Relaxed structures from a DFT study of the reaction Ge2H6(g) + Cl* → GeH3* + GeH3Cl(g) (exchange with a surface group; the two bonds swap partners) at a surface Si atom that is rebonded to a step on Cl-covered Si(001)-2×1 with rebonded SB steps

They can include metastable forms and reference structures, such as a clean host or a free molecule. Learned potentials proposed many of the starting structures, and made any amorphous part.

A slab (Cl27GeH67Si204), relaxed in r2SCAN+rVV10 with the first 128 atoms held:
299
Lattice="15.3748 0 0 0 30.7495 0 0 0 27.5" pbc="T T F"
H 1.922 0.789 6
H 5.766 0.789 6
H 9.609 0.789 6
H 13.453 0.789 6
H 1.922 3.055 6
H 5.766 3.055 6
H 9.609 3.055 6
H 13.453 3.055 6
H 1.922 4.633 6
H 5.766 4.633 6
H 9.609 4.633 6
H 13.453 4.633 6
H 1.922 6.899 6
H 5.766 6.899 6
H 9.609 6.899 6
H 13.453 6.899 6
H 1.922 8.476 6
H 5.766 8.476 6
H 9.609 8.476 6
H 13.453 8.476 6
H 1.922 10.742 6
H 5.766 10.742 6
H 9.609 10.742 6
H 13.453 10.742 6
H 1.922 12.32 6
H 5.766 12.32 6
H 9.609 12.32 6
H 13.453 12.32 6
H 1.922 14.586 6
H 5.766 14.586 6
H 9.609 14.586 6
H 13.453 14.586 6
H 1.922 16.164 6
H 5.766 16.164 6
H 9.609 16.164 6
H 13.453 16.164 6
H 1.922 18.43 6
H 5.766 18.43 6
H 9.609 18.43 6
H 13.453 18.43 6
H 1.922 20.007 6
H 5.766 20.007 6
H 9.609 20.007 6
H 13.453 20.007 6
H 1.922 22.273 6
H 5.766 22.273 6
H 9.609 22.273 6
H 13.453 22.273 6
H 1.922 23.851 6
H 5.766 23.851 6
H 9.609 23.851 6
H 13.453 23.851 6
H 1.922 26.117 6
H 5.766 26.117 6
H 9.609 26.117 6
H 13.453 26.117 6
H 1.922 27.695 6
H 5.766 27.695 6
H 9.609 27.695 6
H 13.453 27.695 6
H 1.922 29.961 6
H 5.766 29.961 6
H 9.609 29.961 6
H 13.453 29.961 6
Si 1.922 1.922 6.968
Si 5.766 1.922 6.968
Si 9.609 1.922 6.968
Si 13.453 1.922 6.968
Si 1.922 5.766 6.968
Si 5.766 5.766 6.968
Si 9.609 5.766 6.968
Si 13.453 5.766 6.968
Si 1.922 9.609 6.968
Si 5.766 9.609 6.968
Si 9.609 9.609 6.968
Si 13.453 9.609 6.968
Si 1.922 13.453 6.968
Si 5.766 13.453 6.968
Si 9.609 13.453 6.968
Si 13.453 13.453 6.968
Si 1.922 17.297 6.968
Si 5.766 17.297 6.968
Si 9.609 17.297 6.968
Si 13.453 17.297 6.968
Si 1.922 21.14 6.968
Si 5.766 21.14 6.968
Si 9.609 21.14 6.968
Si 13.453 21.14 6.968
Si 1.922 24.984 6.968
Si 5.766 24.984 6.968
Si 9.609 24.984 6.968
Si 13.453 24.984 6.968
Si 1.922 28.828 6.968
Si 5.766 28.828 6.968
Si 9.609 28.828 6.968
Si 13.453 28.828 6.968
Si 0 1.922 8.327
Si 3.844 1.922 8.327
Si 7.687 1.922 8.327
Si 11.531 1.922 8.327
Si 0 5.766 8.327
Si 3.844 5.766 8.327
Si 7.687 5.766 8.327
Si 11.531 5.766 8.327
Si 0 9.609 8.327
Si 3.844 9.609 8.327
Si 7.687 9.609 8.327
Si 11.531 9.609 8.327
Si 0 13.453 8.327
Si 3.844 13.453 8.327
Si 7.687 13.453 8.327
Si 11.531 13.453 8.327
Si 0 17.297 8.327
Si 3.844 17.297 8.327
Si 7.687 17.297 8.327
Si 11.531 17.297 8.327
Si 0 21.14 8.327
Si 3.844 21.14 8.327
Si 7.687 21.14 8.327
Si 11.531 21.14 8.327
Si 0 24.984 8.327
Si 3.844 24.984 8.327
Si 7.687 24.984 8.327
Si 11.531 24.984 8.327
Si 0 28.828 8.327
Si 3.844 28.828 8.327
Si 7.687 28.828 8.327
Si 11.531 28.828 8.327
Si 0.001 3.844 9.632
Si 3.844 3.844 9.632
Si 7.688 3.844 9.632
Si 11.532 3.844 9.632
Si 3.862 11.527 9.618
Si 7.672 11.527 9.623
Si 11.545 11.527 9.618
Si 15.359 11.529 9.616
Si 3.859 26.91 9.62
Si 7.671 26.908 9.619
Si 11.547 26.909 9.619
Si 15.359 26.909 9.62
Si 3.866 15.382 9.668
Si 7.664 15.381 9.67
Si 11.558 15.382 9.667
Si 15.35 15.38 9.671
Si 3.876 19.219 9.709
Si 7.655 19.218 9.71
Si 11.564 19.218 9.709
Si 15.343 19.218 9.71
Si 3.868 23.056 9.669
Si 7.662 23.055 9.67
Si 11.555 23.056 9.669
Si 15.35 23.056 9.67
Si -0.001 7.718 9.787
Si 3.849 7.721 9.793
Si 7.685 7.721 9.792
Si 11.53 7.722 9.792
Si 3.844 30.717 9.788
Si 7.683 30.717 9.79
Si 11.533 30.717 9.789
Si 15.373 30.717 9.789
Si 1.922 11.518 10.88
Si 9.61 11.51 10.89
Si 1.922 26.921 10.885
Si 9.609 26.921 10.885
Si 1.922 3.843 10.952
Si 5.766 3.845 10.952
Si 9.61 3.845 10.953
Si 13.454 3.843 10.953
Si 5.763 11.582 10.96
Si 13.454 11.588 10.951
Si 1.922 15.388 10.957
Si 9.613 15.39 10.952
Si 1.922 19.218 11.004
Si 9.61 19.218 11.005
Si 1.921 23.048 10.954
Si 9.609 23.048 10.954
Si 13.453 26.85 10.957
Si 5.765 26.851 10.957
Si 5.762 15.43 11.069
Si 13.452 15.427 11.073
Si 5.765 23.007 11.072
Si 13.452 23.007 11.072
Si 1.922 7.764 11.221
Si 5.77 7.79 11.244
Si 9.606 7.774 11.234
Si 13.455 7.781 11.23
Si 5.765 19.218 11.168
Si 13.453 19.218 11.169
Si 1.922 30.67 11.226
Si 5.763 30.653 11.235
Si 9.609 30.669 11.224
Si 13.453 30.652 11.235
Si 1.925 13.415 12.188
Si 9.619 13.418 12.178
Si 1.922 25.019 12.187
Si 9.609 25.018 12.186
Si 5.758 13.474 12.333
Si 13.453 13.472 12.342
Si 1.923 17.276 12.311
Si 9.61 17.274 12.309
Si 1.923 21.161 12.308
Si 9.609 21.161 12.309
Si 5.766 24.962 12.34
Si 13.452 24.962 12.341
Si 1.921 1.992 12.425
Si 5.765 1.986 12.42
Si 9.612 1.99 12.421
Si 13.453 1.984 12.423
Si 1.922 5.695 12.424
Si 5.767 5.702 12.424
Si 9.61 5.697 12.425
Si 13.453 5.7 12.422
Si 1.918 9.846 12.512
Si 9.59 9.855 12.546
Si 13.456 9.872 12.534
Si 5.765 17.273 12.547
Si 13.451 17.273 12.549
Si 5.765 21.162 12.549
Si 13.452 21.162 12.548
Si 1.923 28.59 12.525
Si 5.766 28.562 12.547
Si 9.61 28.59 12.524
Si 13.454 28.561 12.548
Si 5.785 9.883 12.564
Si 3.846 2.627 13.634
Si 7.687 2.623 13.629
Si 11.533 2.628 13.635
Si 15.373 2.629 13.635
Si 7.687 5.049 13.63
Si -0.001 5.057 13.633
Si 3.846 5.056 13.633
Si 11.533 5.056 13.632
Si 0.052 13.129 13.581
Si 3.794 13.127 13.588
Si 7.74 13.134 13.554
Si 11.481 13.126 13.587
Si 0.051 25.303 13.584
Si 3.792 25.305 13.584
Si 7.738 25.303 13.584
Si 11.478 25.305 13.584
Si 0.019 10.625 13.731
Si 3.821 10.615 13.725
Si 11.517 10.614 13.725
Si 0.019 27.809 13.737
Si 3.825 27.81 13.737
Si 7.706 27.809 13.736
Si 11.512 27.809 13.736
Si 7.705 10.646 13.794
Si 0.104 17.18 13.801
Si 3.74 17.179 13.804
Si 7.791 17.176 13.801
Si 11.426 17.177 13.803
Si 0.104 21.257 13.8
Si 3.74 21.258 13.801
Si 7.792 21.254 13.803
Si 11.426 21.254 13.803
Si 0.699 15.064 14.905
Si 3.141 15.064 14.908
Si 8.383 15.053 14.893
Si 10.824 15.061 14.906
Si 0.702 23.37 14.908
Si 3.143 23.371 14.909
Si 8.387 23.368 14.907
Si 10.83 23.37 14.908
Si 0.705 19.218 14.977
Si 3.138 19.219 14.981
Si 8.392 19.214 14.978
Si 10.825 19.216 14.981
Cl 0 1.908 15.566
Cl 3.847 1.904 15.563
Cl 7.688 1.909 15.562
Cl 11.532 1.916 15.569
Cl 7.692 5.748 15.573
Cl 0 5.782 15.563
Cl 3.846 5.772 15.567
Cl 11.533 5.768 15.567
Cl 0.019 9.925 15.672
Cl 3.786 9.871 15.656
Cl 11.556 9.868 15.654
Cl 0.018 28.508 15.679
Cl 3.828 28.506 15.68
Cl 7.707 28.505 15.678
Cl 11.514 28.508 15.678
Ge 7.672 10.219 16.139
H 7.609 8.734 16.463
H 8.92 10.848 16.741
H 6.448 10.935 16.692
Cl 7.719 15.052 16.848
Cl 0.038 15.094 16.858
Cl 3.794 15.093 16.865
Cl 11.474 15.092 16.864
Cl 0.028 19.215 16.925
Cl 3.808 19.225 16.931
Cl 7.709 19.209 16.925
Cl 11.498 19.217 16.93
Cl 0.046 23.342 16.863
Cl 3.801 23.346 16.863
Cl 7.728 23.341 16.861
Cl 11.488 23.344 16.862

A slab (Cl27GeH67Si204), relaxed in r2SCAN+rVV10 with the first 128 atoms held:
299
Lattice="15.3748 0 0 0 30.7495 0 0 0 27.5" pbc="T T F"
H 1.922 0.789 6
H 5.766 0.789 6
H 9.609 0.789 6
H 13.453 0.789 6
H 1.922 3.055 6
H 5.766 3.055 6
H 9.609 3.055 6
H 13.453 3.055 6
H 1.922 4.633 6
H 5.766 4.633 6
H 9.609 4.633 6
H 13.453 4.633 6
H 1.922 6.899 6
H 5.766 6.899 6
H 9.609 6.899 6
H 13.453 6.899 6
H 1.922 8.476 6
H 5.766 8.476 6
H 9.609 8.476 6
H 13.453 8.476 6
H 1.922 10.742 6
H 5.766 10.742 6
H 9.609 10.742 6
H 13.453 10.742 6
H 1.922 12.32 6
H 5.766 12.32 6
H 9.609 12.32 6
H 13.453 12.32 6
H 1.922 14.586 6
H 5.766 14.586 6
H 9.609 14.586 6
H 13.453 14.586 6
H 1.922 16.164 6
H 5.766 16.164 6
H 9.609 16.164 6
H 13.453 16.164 6
H 1.922 18.43 6
H 5.766 18.43 6
H 9.609 18.43 6
H 13.453 18.43 6
H 1.922 20.007 6
H 5.766 20.007 6
H 9.609 20.007 6
H 13.453 20.007 6
H 1.922 22.273 6
H 5.766 22.273 6
H 9.609 22.273 6
H 13.453 22.273 6
H 1.922 23.851 6
H 5.766 23.851 6
H 9.609 23.851 6
H 13.453 23.851 6
H 1.922 26.117 6
H 5.766 26.117 6
H 9.609 26.117 6
H 13.453 26.117 6
H 1.922 27.695 6
H 5.766 27.695 6
H 9.609 27.695 6
H 13.453 27.695 6
H 1.922 29.961 6
H 5.766 29.961 6
H 9.609 29.961 6
H 13.453 29.961 6
Si 1.922 1.922 6.968
Si 5.766 1.922 6.968
Si 9.609 1.922 6.968
Si 13.453 1.922 6.968
Si 1.922 5.766 6.968
Si 5.766 5.766 6.968
Si 9.609 5.766 6.968
Si 13.453 5.766 6.968
Si 1.922 9.609 6.968
Si 5.766 9.609 6.968
Si 9.609 9.609 6.968
Si 13.453 9.609 6.968
Si 1.922 13.453 6.968
Si 5.766 13.453 6.968
Si 9.609 13.453 6.968
Si 13.453 13.453 6.968
Si 1.922 17.297 6.968
Si 5.766 17.297 6.968
Si 9.609 17.297 6.968
Si 13.453 17.297 6.968
Si 1.922 21.14 6.968
Si 5.766 21.14 6.968
Si 9.609 21.14 6.968
Si 13.453 21.14 6.968
Si 1.922 24.984 6.968
Si 5.766 24.984 6.968
Si 9.609 24.984 6.968
Si 13.453 24.984 6.968
Si 1.922 28.828 6.968
Si 5.766 28.828 6.968
Si 9.609 28.828 6.968
Si 13.453 28.828 6.968
Si 0 1.922 8.327
Si 3.844 1.922 8.327
Si 7.687 1.922 8.327
Si 11.531 1.922 8.327
Si 0 5.766 8.327
Si 3.844 5.766 8.327
Si 7.687 5.766 8.327
Si 11.531 5.766 8.327
Si 0 9.609 8.327
Si 3.844 9.609 8.327
Si 7.687 9.609 8.327
Si 11.531 9.609 8.327
Si 0 13.453 8.327
Si 3.844 13.453 8.327
Si 7.687 13.453 8.327
Si 11.531 13.453 8.327
Si 0 17.297 8.327
Si 3.844 17.297 8.327
Si 7.687 17.297 8.327
Si 11.531 17.297 8.327
Si 0 21.14 8.327
Si 3.844 21.14 8.327
Si 7.687 21.14 8.327
Si 11.531 21.14 8.327
Si 0 24.984 8.327
Si 3.844 24.984 8.327
Si 7.687 24.984 8.327
Si 11.531 24.984 8.327
Si 0 28.828 8.327
Si 3.844 28.828 8.327
Si 7.687 28.828 8.327
Si 11.531 28.828 8.327
Si -0.001 3.844 9.633
Si 3.842 3.843 9.631
Si 7.687 3.843 9.632
Si 11.53 3.844 9.633
Si 3.865 11.527 9.621
Si 7.67 11.527 9.622
Si 11.548 11.529 9.616
Si 15.36 11.529 9.616
Si 3.86 26.909 9.619
Si 7.671 26.909 9.619
Si 11.547 26.909 9.619
Si 15.358 26.909 9.619
Si 3.868 15.381 9.668
Si 7.663 15.381 9.669
Si 11.556 15.381 9.669
Si 15.351 15.381 9.669
Si 3.876 19.218 9.708
Si 7.655 19.218 9.708
Si 11.563 19.218 9.709
Si 15.342 19.218 9.709
Si 3.868 23.056 9.669
Si 7.663 23.056 9.669
Si 11.555 23.056 9.669
Si 15.35 23.056 9.669
Si 3.849 7.721 9.792
Si 7.685 7.72 9.791
Si 11.53 7.721 9.791
Si 15.373 7.719 9.787
Si 3.845 30.717 9.789
Si 7.685 30.717 9.789
Si 11.533 30.717 9.789
Si 15.372 30.718 9.789
Si 1.922 11.517 10.88
Si 9.612 11.514 10.882
Si 1.922 26.921 10.885
Si 9.609 26.921 10.885
Si 1.921 3.843 10.953
Si 5.764 3.842 10.951
Si 9.608 3.845 10.953
Si 13.452 3.844 10.954
Si 5.767 11.576 10.968
Si 13.455 11.589 10.952
Si 1.922 15.39 10.953
Si 9.61 15.389 10.953
Si 1.922 19.218 11.003
Si 9.609 19.217 11.003
Si 1.922 23.047 10.954
Si 9.609 23.047 10.954
Si 5.766 26.849 10.957
Si 13.453 26.85 10.957
Si 5.766 15.427 11.07
Si 13.453 15.43 11.07
Si 5.766 23.007 11.071
Si 13.453 23.007 11.071
Si 1.922 7.766 11.222
Si 5.769 7.791 11.244
Si 9.606 7.775 11.23
Si 13.453 7.784 11.231
Si 5.766 19.217 11.167
Si 13.453 19.218 11.167
Si 1.921 30.67 11.225
Si 5.765 30.651 11.234
Si 9.61 30.669 11.224
Si 13.452 30.653 11.235
Si 1.922 13.418 12.184
Si 9.612 13.415 12.181
Si 1.922 25.019 12.186
Si 9.609 25.018 12.186
Si 5.766 13.472 12.339
Si 13.454 13.475 12.338
Si 1.922 17.275 12.308
Si 9.609 17.274 12.309
Si 1.922 21.16 12.308
Si 9.609 21.16 12.309
Si 5.766 24.961 12.341
Si 13.453 24.961 12.341
Si 1.921 1.991 12.424
Si 5.763 1.984 12.421
Si 9.61 1.991 12.423
Si 13.452 1.986 12.423
Si 1.921 5.696 12.422
Si 5.764 5.701 12.417
Si 9.607 5.699 12.424
Si 13.452 5.703 12.423
Si 1.92 9.846 12.515
Si 9.595 9.858 12.53
Si 13.457 9.874 12.537
Si 5.766 17.272 12.547
Si 13.453 17.274 12.547
Si 5.766 21.161 12.547
Si 13.453 21.162 12.547
Si 1.922 28.591 12.524
Si 5.765 28.562 12.547
Si 9.609 28.59 12.524
Si 13.453 28.563 12.548
Si 5.787 9.877 12.578
Si 3.844 2.631 13.632
Si 7.685 2.625 13.629
Si 11.532 2.633 13.633
Si 15.372 2.631 13.633
Si 7.682 5.05 13.624
Si 3.844 5.057 13.629
Si 11.529 5.059 13.631
Si 15.373 5.058 13.631
Si 0.052 13.131 13.58
Si 3.792 13.13 13.581
Si 7.74 13.119 13.573
Si 11.482 13.13 13.578
Si 0.052 25.305 13.583
Si 3.792 25.305 13.583
Si 7.739 25.304 13.583
Si 11.479 25.304 13.583
Si 0.019 10.628 13.73
Si 3.819 10.626 13.728
Si 11.516 10.627 13.717
Si 0.019 27.808 13.735
Si 3.824 27.808 13.735
Si 7.706 27.808 13.735
Si 11.512 27.808 13.736
Si 7.72 10.622 13.803
Si 0.104 17.179 13.8
Si 3.74 17.179 13.801
Si 7.792 17.175 13.802
Si 11.426 17.178 13.801
Si 0.104 21.256 13.801
Si 3.739 21.256 13.801
Si 7.792 21.254 13.801
Si 11.426 21.255 13.801
Si 0.701 15.064 14.903
Si 3.142 15.063 14.903
Si 8.386 15.054 14.895
Si 10.827 15.061 14.901
Si 0.702 23.371 14.904
Si 3.142 23.37 14.904
Si 8.389 23.37 14.904
Si 10.829 23.37 14.904
Si 0.706 19.217 14.977
Si 3.138 19.217 14.977
Si 8.393 19.215 14.977
Si 10.825 19.216 14.978
Cl -0.001 1.915 15.566
Cl 3.843 1.917 15.566
Cl 7.686 1.911 15.563
Cl 11.53 1.919 15.567
Cl -0.001 5.775 15.564
Cl 3.842 5.778 15.561
Cl 7.665 5.757 15.564
Cl 11.52 5.781 15.564
Cl 0.007 9.933 15.674
Cl 3.751 9.939 15.677
Cl 11.545 9.93 15.666
Cl 0.018 28.499 15.68
Cl 3.826 28.5 15.68
Cl 7.705 28.499 15.68
Cl 11.513 28.499 15.68
Ge 7.883 9.959 16.095
H 8.6 8.621 16.195
H 6.498 9.86 16.715
H 8.687 11.035 16.814
Cl 0.041 15.088 16.857
Cl 3.8 15.085 16.858
Cl 7.729 15.068 16.853
Cl 11.482 15.082 16.858
Cl 0.035 19.218 16.927
Cl 3.809 19.218 16.927
Cl 7.722 19.215 16.928
Cl 11.496 19.217 16.928
Cl 0.043 23.347 16.858
Cl 3.801 23.346 16.858
Cl 7.731 23.346 16.858
Cl 11.488 23.346 16.858
